Relaxed structures from a DFT study of Cl substituting for Si at the coincidence interface of C54 TiSi2(001) with Ru(0001)

They can include metastable forms and reference structures, such as a clean host or a free molecule. Learned potentials proposed many of the starting structures, and made any amorphous part.

A slab (ClRu48Si55Ti28), relaxed in r2SCAN with the first 24 atoms held:
132
Lattice="9.5153 0 0 4.7153 8.2648 0 0 0 34.15" pbc="T T F"
Ru 4.803 2.753 12.722
Ru 9.56 2.753 12.722
Ru 7.16 6.886 12.722
Ru 11.917 6.886 12.722
Ru 0.071 0.02 12.765
Ru 4.828 0.02 12.765
Ru 2.451 1.391 12.802
Ru 7.209 1.391 12.802
Ru 2.429 4.152 12.765
Ru 7.186 4.152 12.765
Ru 4.808 5.523 12.802
Ru 9.566 5.523 12.802
Si 1.7 2.829 14.694
Si 6.458 2.829 14.694
Si 4.114 4.127 14.698
Si 8.872 4.127 14.698
Si 4.057 6.962 14.694
Si 8.815 6.962 14.694
Si 6.471 8.259 14.698
Si 11.229 8.259 14.698
Ti 4.128 1.396 14.869
Ti 8.885 1.396 14.869
Ti 6.485 5.529 14.869
Ti 11.243 5.529 14.869
Ru 1.663 0.004 6.504
Ru 6.421 0.004 6.504
Ru 4.032 1.383 6.506
Ru 8.79 1.383 6.506
Ru 1.649 2.765 6.504
Ru 6.407 2.764 6.504
Ru 4.021 4.136 6.504
Ru 8.779 4.136 6.504
Ru 6.39 5.515 6.506
Ru 11.147 5.515 6.506
Ru 4.007 6.897 6.504
Ru 8.764 6.897 6.504
Ru 0.073 0.011 8.525
Ru 4.831 0.011 8.525
Ru 2.446 1.387 8.524
Ru 7.203 1.387 8.525
Ru 4.816 2.761 8.523
Ru 9.574 2.761 8.523
Ru 2.431 4.144 8.525
Ru 7.188 4.144 8.526
Ru 4.803 5.519 8.524
Ru 9.561 5.519 8.525
Ru 7.174 6.894 8.523
Ru 11.931 6.894 8.523
Ru 1.664 0.004 10.619
Ru 6.421 0.004 10.619
Ru 4.026 1.385 10.639
Ru 8.784 1.385 10.639
Ru 1.639 2.765 10.62
Ru 6.396 2.765 10.619
Ru 4.021 4.136 10.619
Ru 8.779 4.136 10.62
Ru 6.384 5.517 10.639
Ru 11.142 5.517 10.639
Ru 3.996 6.897 10.62
Ru 8.754 6.897 10.62
Si 0.666 0.799 16.947
Si 5.424 0.797 16.945
Ti 5.36 3.553 16.916
Ti 10.117 3.551 16.916
Si 3.025 4.933 16.948
Si 7.783 4.931 16.945
Ti 7.717 7.683 16.917
Ti 12.475 7.683 16.915
Si 2.935 2.167 16.954
Si 7.693 2.163 16.958
Si 5.293 6.299 16.957
Si 10.052 6.296 16.959
Si 3.043 0.812 19.076
Si 7.812 0.808 19.082
Si 5.343 2.153 19.068
Si 10.091 2.154 19.075
Ti 2.988 3.546 19.081
Ti 7.749 3.547 19.082
Si 5.401 4.942 19.08
Si 10.161 4.942 19.082
Si 7.692 6.287 19.074
Si 12.447 6.285 19.075
Ti 5.348 7.679 19.087
Ti 10.11 7.679 19.086
Si 4.162 0.093 21.2
Si 8.914 0.07 21.229
Ti 1.805 1.481 21.213
Ti 6.569 1.465 21.21
Si 4.212 2.855 21.189
Si 8.969 2.868 21.204
Si 6.526 4.219 21.208
Si 11.288 4.227 21.216
Ti 4.17 5.623 21.211
Ti 8.922 5.611 21.209
Si 6.572 7.013 21.218
Si 11.334 7.008 21.229
Ti 4.208 1.476 23.329
Ti 8.959 1.484 23.333
Si 1.823 2.881 23.347
Si 6.61 2.861 23.312
Si 4.161 4.19 23.282
Si 8.906 4.216 23.349
Ti 6.537 5.616 23.34
Si 8.927 7.042 23.312
Si 1.777 0.08 23.353
Si 6.567 0.066 23.398
Ti 11.285 5.612 23.357
Si 4.2 7.008 23.408
Si 2.988 2.134 25.44
Ti 5.378 3.526 25.41
Si 3.188 4.93 25.397
Si 7.781 4.945 25.436
Si 0.61 0.812 25.483
Si 5.427 0.849 25.513
Si 7.756 2.21 25.471
Ti 10.163 3.584 25.499
Si 9.937 6.343 25.469
Ti 7.713 7.684 25.501
Si 5.391 6.232 25.615
Ti 12.489 7.662 25.626
Si 11.352 5.591 27.203
Si 10.174 2.084 27.548
Si 3.003 0.913 27.553
Si 5.379 2.191 27.629
Ti 3.053 3.46 27.576
Ti 7.792 3.773 27.602
Ti 5.336 7.74 27.613
Si 7.724 1.137 27.652
Si 5.347 4.689 27.731
Ti 10.052 7.722 27.651
Si 12.525 7.207 28.445
Cl 8.714 5.673 28.91

A slab (ClRu48Si55Ti28), relaxed in r2SCAN with the first 24 atoms held:
132
Lattice="9.5153 0 0 4.7153 8.2648 0 0 0 34.15" pbc="T T F"
Ru 4.803 2.753 12.722
Ru 9.56 2.753 12.722
Ru 7.16 6.886 12.722
Ru 11.917 6.886 12.722
Ru 0.071 0.02 12.765
Ru 4.828 0.02 12.765
Ru 2.451 1.391 12.802
Ru 7.209 1.391 12.802
Ru 2.429 4.152 12.765
Ru 7.186 4.152 12.765
Ru 4.808 5.523 12.802
Ru 9.566 5.523 12.802
Si 1.7 2.829 14.694
Si 6.458 2.829 14.694
Si 4.114 4.127 14.698
Si 8.872 4.127 14.698
Si 4.057 6.962 14.694
Si 8.815 6.962 14.694
Si 6.471 8.259 14.698
Si 11.229 8.259 14.698
Ti 4.128 1.396 14.869
Ti 8.885 1.396 14.869
Ti 6.485 5.529 14.869
Ti 11.243 5.529 14.869
Ru 1.663 0.004 6.504
Ru 6.421 0.004 6.504
Ru 4.032 1.383 6.506
Ru 8.79 1.383 6.506
Ru 1.649 2.764 6.504
Ru 6.407 2.764 6.504
Ru 4.021 4.136 6.504
Ru 8.779 4.136 6.504
Ru 6.39 5.515 6.506
Ru 11.147 5.515 6.506
Ru 4.007 6.897 6.504
Ru 8.765 6.897 6.504
Ru 0.073 0.011 8.525
Ru 4.831 0.011 8.525
Ru 2.446 1.387 8.524
Ru 7.203 1.387 8.524
Ru 4.816 2.761 8.522
Ru 9.574 2.761 8.523
Ru 2.431 4.144 8.525
Ru 7.188 4.144 8.525
Ru 4.803 5.519 8.525
Ru 9.561 5.519 8.525
Ru 7.174 6.893 8.523
Ru 11.932 6.894 8.523
Ru 1.664 0.004 10.619
Ru 6.421 0.004 10.619
Ru 4.027 1.385 10.639
Ru 8.784 1.385 10.639
Ru 1.639 2.765 10.619
Ru 6.396 2.765 10.619
Ru 4.021 4.136 10.619
Ru 8.779 4.136 10.62
Ru 6.384 5.517 10.639
Ru 11.142 5.517 10.639
Ru 3.996 6.897 10.62
Ru 8.754 6.897 10.62
Si 0.666 0.798 16.947
Si 5.424 0.797 16.946
Ti 5.359 3.552 16.916
Ti 10.117 3.551 16.916
Si 3.024 4.932 16.946
Si 7.783 4.932 16.946
Ti 7.717 7.683 16.916
Ti 12.474 7.683 16.914
Si 2.935 2.164 16.957
Si 7.693 2.163 16.957
Si 5.294 6.299 16.957
Si 10.051 6.297 16.958
Si 3.047 0.81 19.081
Si 7.812 0.808 19.082
Si 5.337 2.155 19.07
Si 10.093 2.154 19.078
Ti 2.989 3.547 19.081
Ti 7.75 3.546 19.08
Si 5.402 4.942 19.08
Si 10.161 4.942 19.081
Si 7.693 6.285 19.075
Si 12.448 6.285 19.074
Ti 5.35 7.678 19.088
Ti 10.109 7.68 19.087
Si 4.162 0.076 21.214
Si 8.919 0.076 21.226
Ti 1.808 1.476 21.218
Ti 6.566 1.471 21.204
Si 4.21 2.868 21.197
Si 8.967 2.874 21.213
Si 6.528 4.22 21.205
Si 11.28 4.221 21.211
Ti 4.168 5.624 21.213
Ti 8.926 5.611 21.214
Si 6.576 7.01 21.22
Si 11.335 7.009 21.221
Ti 4.198 1.479 23.325
Ti 8.958 1.481 23.341
Si 1.827 2.87 23.335
Si 6.593 2.869 23.307
Si 4.15 4.221 23.306
Ti 6.532 5.614 23.339
Ti 11.283 5.611 23.349
Si 1.792 0.067 23.371
Si 6.552 0.079 23.363
Si 8.886 4.223 23.358
Si 4.195 7.011 23.398
Si 8.942 7.013 23.354
Si 7.759 2.246 25.448
Ti 5.357 3.544 25.403
Si 3.02 4.908 25.419
Si 0.621 0.773 25.499
Si 5.406 0.839 25.474
Si 2.986 2.115 25.452
Ti 10.158 3.551 25.487
Si 7.761 4.979 25.463
Si 10.071 6.282 25.526
Ti 7.739 7.66 25.53
Si 5.375 6.256 25.585
Ti 12.476 7.7 25.572
Si 12.51 6.031 27.529
Si 3.083 0.881 27.566
Si 7.749 1.112 27.584
Si 10.175 2.055 27.559
Si 5.369 2.193 27.554
Ti 2.999 3.5 27.556
Ti 7.804 3.697 27.575
Si 5.43 4.857 27.636
Si 10.141 5.077 27.646
Ti 10.209 7.74 27.584
Ti 5.25 7.701 27.768
Cl 5.321 7.624 30.027

A slab (ClRu48Si55Ti28), relaxed in r2SCAN with the first 24 atoms held:
132
Lattice="9.5153 0 0 4.7153 8.2648 0 0 0 34.15" pbc="T T F"
Ru 4.803 2.753 12.722
Ru 9.56 2.753 12.722
Ru 7.16 6.886 12.722
Ru 11.917 6.886 12.722
Ru 0.071 0.02 12.765
Ru 4.828 0.02 12.765
Ru 2.451 1.391 12.802
Ru 7.209 1.391 12.802
Ru 2.429 4.152 12.765
Ru 7.186 4.152 12.765
Ru 4.808 5.523 12.802
Ru 9.566 5.523 12.802
Si 1.7 2.829 14.694
Si 6.458 2.829 14.694
Si 4.114 4.127 14.698
Si 8.872 4.127 14.698
Si 4.057 6.962 14.694
Si 8.815 6.962 14.694
Si 6.471 8.259 14.698
Si 11.229 8.259 14.698
Ti 4.128 1.396 14.869
Ti 8.885 1.396 14.869
Ti 6.485 5.529 14.869
Ti 11.243 5.529 14.869
Ru 1.664 0.003 6.504
Ru 6.421 0.003 6.504
Ru 4.032 1.383 6.506
Ru 8.79 1.383 6.506
Ru 1.65 2.764 6.504
Ru 6.407 2.764 6.504
Ru 4.021 4.136 6.504
Ru 8.779 4.136 6.504
Ru 6.39 5.515 6.506
Ru 11.148 5.515 6.506
Ru 4.007 6.896 6.504
Ru 8.765 6.897 6.504
Ru 0.073 0.011 8.525
Ru 4.831 0.011 8.525
Ru 2.446 1.387 8.525
Ru 7.203 1.387 8.524
Ru 4.816 2.761 8.523
Ru 9.574 2.761 8.523
Ru 2.431 4.143 8.525
Ru 7.189 4.143 8.525
Ru 4.803 5.519 8.525
Ru 9.561 5.519 8.524
Ru 7.174 6.893 8.523
Ru 11.932 6.894 8.523
Ru 1.664 0.004 10.62
Ru 6.421 0.004 10.619
Ru 4.026 1.385 10.639
Ru 8.784 1.385 10.639
Ru 1.639 2.765 10.62
Ru 6.396 2.765 10.62
Ru 4.022 4.136 10.62
Ru 8.779 4.136 10.619
Ru 6.384 5.517 10.639
Ru 11.142 5.517 10.639
Ru 3.997 6.897 10.62
Ru 8.754 6.897 10.62
Si 0.666 0.8 16.944
Si 5.423 0.798 16.946
Si 7.691 2.175 16.95
Ti 5.358 3.55 16.913
Ti 10.116 3.552 16.918
Si 3.022 4.926 16.945
Si 7.782 4.931 16.95
Ti 7.716 7.682 16.919
Ti 12.473 7.682 16.914
Si 2.934 2.165 16.959
Si 5.29 6.294 16.953
Si 10.049 6.296 16.958
Si 3.045 0.81 19.086
Si 7.779 0.817 19.058
Si 5.329 2.15 19.068
Si 10.093 2.154 19.072
Ti 2.989 3.547 19.089
Ti 7.746 3.546 19.093
Si 5.411 4.94 19.073
Si 10.161 4.948 19.086
Si 7.693 6.281 19.081
Si 12.449 6.288 19.066
Ti 5.354 7.675 19.072
Ti 10.101 7.679 19.084
Si 8.933 0.16 21.134
Si 4.154 0.082 21.215
Ti 1.806 1.473 21.225
Ti 6.557 1.488 21.209
Si 4.218 2.861 21.209
Si 8.972 2.871 21.217
Si 6.515 4.217 21.233
Si 11.272 4.209 21.218
Ti 4.161 5.593 21.187
Ti 8.92 5.611 21.228
Si 6.562 6.992 21.225
Si 11.32 7.005 21.206
Si 4.058 7.111 23.121
Si 1.796 0.06 23.349
Si 6.484 0.091 23.334
Ti 4.183 1.485 23.347
Ti 8.943 1.455 23.341
Si 4.101 4.166 23.327
Si 8.932 4.183 23.345
Ti 11.317 5.622 23.337
Si 1.842 2.889 23.37
Si 6.59 2.878 23.37
Ti 6.515 5.6 23.399
Si 8.916 7.015 23.355
Si 10.079 6.301 25.448
Ti 12.519 7.622 25.399
Si 5.398 0.823 25.468
Si 0.713 0.861 25.506
Si 7.719 2.071 25.494
Si 2.977 2.157 25.528
Ti 5.376 3.59 25.518
Si 7.882 4.834 25.49
Si 2.857 4.862 25.495
Cl 5.238 6.171 25.474
Ti 10.11 3.474 25.566
Ti 7.718 7.656 25.57
Ti 5.342 7.458 27.459
Si 7.782 0.638 27.627
Si 5.467 2.074 27.646
Ti 7.966 3.405 27.627
Ti 3.139 3.676 27.648
Si 10.18 5.131 27.583
Si 7.668 5.982 27.628
Ti 10.01 7.708 27.562
Si 3.023 1.016 27.682
Si 10.092 1.804 27.746
Si 12.333 6.458 27.738
Si 5.627 4.367 28.128

A slab (ClRu48Si55Ti28), relaxed in r2SCAN with the first 24 atoms held:
132
Lattice="9.5153 0 0 4.7153 8.2648 0 0 0 34.15" pbc="T T F"
Ru 4.803 2.753 12.722
Ru 9.56 2.753 12.722
Ru 7.16 6.886 12.722
Ru 11.917 6.886 12.722
Ru 0.071 0.02 12.765
Ru 4.828 0.02 12.765
Ru 2.451 1.391 12.802
Ru 7.209 1.391 12.802
Ru 2.429 4.152 12.765
Ru 7.186 4.152 12.765
Ru 4.808 5.523 12.802
Ru 9.566 5.523 12.802
Si 1.7 2.829 14.694
Si 6.458 2.829 14.694
Si 4.114 4.127 14.698
Si 8.872 4.127 14.698
Si 4.057 6.962 14.694
Si 8.815 6.962 14.694
Si 6.471 8.259 14.698
Si 11.229 8.259 14.698
Ti 4.128 1.396 14.869
Ti 8.885 1.396 14.869
Ti 6.485 5.529 14.869
Ti 11.243 5.529 14.869
Ru 1.663 0.003 6.504
Ru 6.421 0.003 6.504
Ru 4.032 1.383 6.506
Ru 8.79 1.383 6.506
Ru 1.649 2.764 6.504
Ru 6.407 2.764 6.504
Ru 4.021 4.136 6.504
Ru 8.778 4.136 6.504
Ru 6.39 5.515 6.506
Ru 11.147 5.515 6.506
Ru 4.007 6.897 6.504
Ru 8.765 6.897 6.504
Ru 0.073 0.011 8.525
Ru 4.831 0.011 8.525
Ru 2.445 1.387 8.524
Ru 7.203 1.387 8.525
Ru 4.816 2.761 8.523
Ru 9.574 2.761 8.523
Ru 2.431 4.144 8.525
Ru 7.188 4.144 8.525
Ru 4.803 5.519 8.524
Ru 9.561 5.519 8.524
Ru 7.174 6.894 8.523
Ru 11.931 6.894 8.523
Ru 1.664 0.004 10.62
Ru 6.421 0.004 10.62
Ru 4.026 1.385 10.639
Ru 8.784 1.385 10.638
Ru 1.638 2.765 10.62
Ru 6.396 2.765 10.62
Ru 4.022 4.136 10.619
Ru 8.779 4.136 10.619
Ru 6.384 5.517 10.639
Ru 11.142 5.517 10.639
Ru 3.996 6.897 10.62
Ru 8.754 6.897 10.619
Si 0.667 0.8 16.946
Si 5.425 0.801 16.944
Ti 5.359 3.552 16.916
Ti 10.117 3.551 16.914
Si 3.024 4.929 16.95
Si 7.781 4.927 16.946
Ti 7.716 7.683 16.915
Ti 12.475 7.683 16.918
Si 2.934 2.175 16.952
Si 7.692 2.167 16.958
Si 5.292 6.296 16.957
Si 10.049 6.294 16.953
Si 3.024 0.818 19.062
Si 7.803 0.81 19.081
Si 5.333 2.155 19.072
Si 10.088 2.15 19.07
Ti 2.991 3.547 19.097
Ti 7.749 3.547 19.092
Si 5.408 4.947 19.084
Si 10.17 4.941 19.076
Si 7.694 6.29 19.068
Si 12.455 6.283 19.076
Ti 5.347 7.679 19.081
Ti 10.112 7.676 19.071
Si 4.18 0.159 21.14
Si 8.917 0.084 21.203
Ti 1.802 1.492 21.213
Ti 6.566 1.48 21.217
Si 4.22 2.875 21.225
Si 8.982 2.868 21.215
Si 6.513 4.209 21.222
Si 11.271 4.216 21.242
Ti 4.164 5.602 21.22
Ti 8.92 5.592 21.192
Si 6.562 7.002 21.207
Si 11.318 6.986 21.215
Si 8.818 7.107 23.129
Si 1.744 0.092 23.333
Si 6.541 0.073 23.309
Ti 4.172 1.462 23.348
Ti 8.942 1.473 23.338
Si 8.869 4.162 23.348
Ti 6.576 5.619 23.346
Si 4.181 7.01 23.316
Si 1.833 2.887 23.387
Si 6.606 2.886 23.38
Si 4.162 4.19 23.372
Ti 11.292 5.611 23.401
Si 5.323 6.32 25.437
Ti 7.782 7.643 25.41
Ti 12.453 7.644 25.447
Si 0.657 0.825 25.456
Si 5.449 0.858 25.493
Si 2.97 2.105 25.538
Si 7.742 2.101 25.528
Si 3.149 4.896 25.55
Si 7.617 4.865 25.53
Cl 10.065 6.156 25.516
Ti 5.361 3.483 25.577
Ti 10.133 3.579 25.559
Ti 10.116 7.473 27.469
Si 3.076 0.684 27.649
Ti 7.733 3.554 27.641
Si 5.399 5.166 27.583
Ti 5.352 7.725 27.58
Si 7.75 0.734 27.663
Si 5.37 1.814 27.729
Si 10.12 1.983 27.679
Ti 3.113 3.517 27.655
Si 7.624 6.424 27.72
Si 12.593 6.39 27.718
Si 10.189 4.21 28.185
